Relaxed crystal structures

InSb3Te6 (P21/m), relaxed in r2SCAN+rVV10:
{"group": "P2_1/m", "cell": {"a": 12.768, "b": 4.25, "c": 14.131, "beta": 117.08}, "sites": [["In", "2e", 0.0472, 0.25, 0.4056], ["Sb", "2e", 0.2623, 0.25, 0.7664], ["Sb", "2e", 0.4471, 0.25, 0.3531], ["Sb", "2e", 0.9016, 0.25, 0.0655], ["Te", "2e", 0.1675, 0.25, 0.0917], ["Te", "2e", 0.4877, 0.25, 0.7661], ["Te", "2e", 0.6521, 0.25, 0.5494], ["Te", "2e", 0.6657, 0.25, 0.0717], ["Te", "2e", 0.8355, 0.25, 0.4263], ["Te", "2e", 0.9735, 0.25, 0.743]]}

LaSb3S6 (P21/m), relaxed in r2SCAN+rVV10:
{"group": "P2_1/m", "cell": {"a": 11.449, "b": 3.902, "c": 11.624, "beta": 100.1}, "sites": [["La", "2e", 0.1858, 0.25, 0.0255], ["Sb", "2e", 0.336, 0.25, 0.4172], ["Sb", "2e", 0.5838, 0.25, 0.1634], ["Sb", "2e", 0.9718, 0.25, 0.6979], ["S", "2e", 0.122, 0.25, 0.4484], ["S", "2e", 0.272, 0.25, 0.7894], ["S", "2e", 0.62, 0.25, 0.4417], ["S", "2e", 0.6176, 0.25, 0.96], ["S", "2e", 0.7873, 0.25, 0.7774], ["S", "2e", 0.9604, 0.25, 0.121]]}

TlSbP2S6 (P21), relaxed in r2SCAN+rVV10:
{"group": "P2_1", "cell": {"a": 6.592, "b": 7.667, "c": 9.597, "beta": 91.13}, "sites": [["Tl", "2a", 0.1898, 0, 0.006], ["Sb", "2a", 0.3159, 0.7119, 0.4834], ["P", "2a", 0.1939, 0.2917, 0.3259], ["P", "2a", 0.3002, 0.5106, 0.1916], ["S", "2a", 0.0707, 0.7062, 0.7529], ["S", "2a", 0.0897, 0.6964, 0.2291], ["S", "2a", 0.1683, 0.4069, 0.5206], ["S", "2a", 0.3309, 0.4247, 0.0003], ["S", "2a", 0.4123, 0.1014, 0.3245], ["S", "2a", 0.441, 0.0863, 0.6991]]}
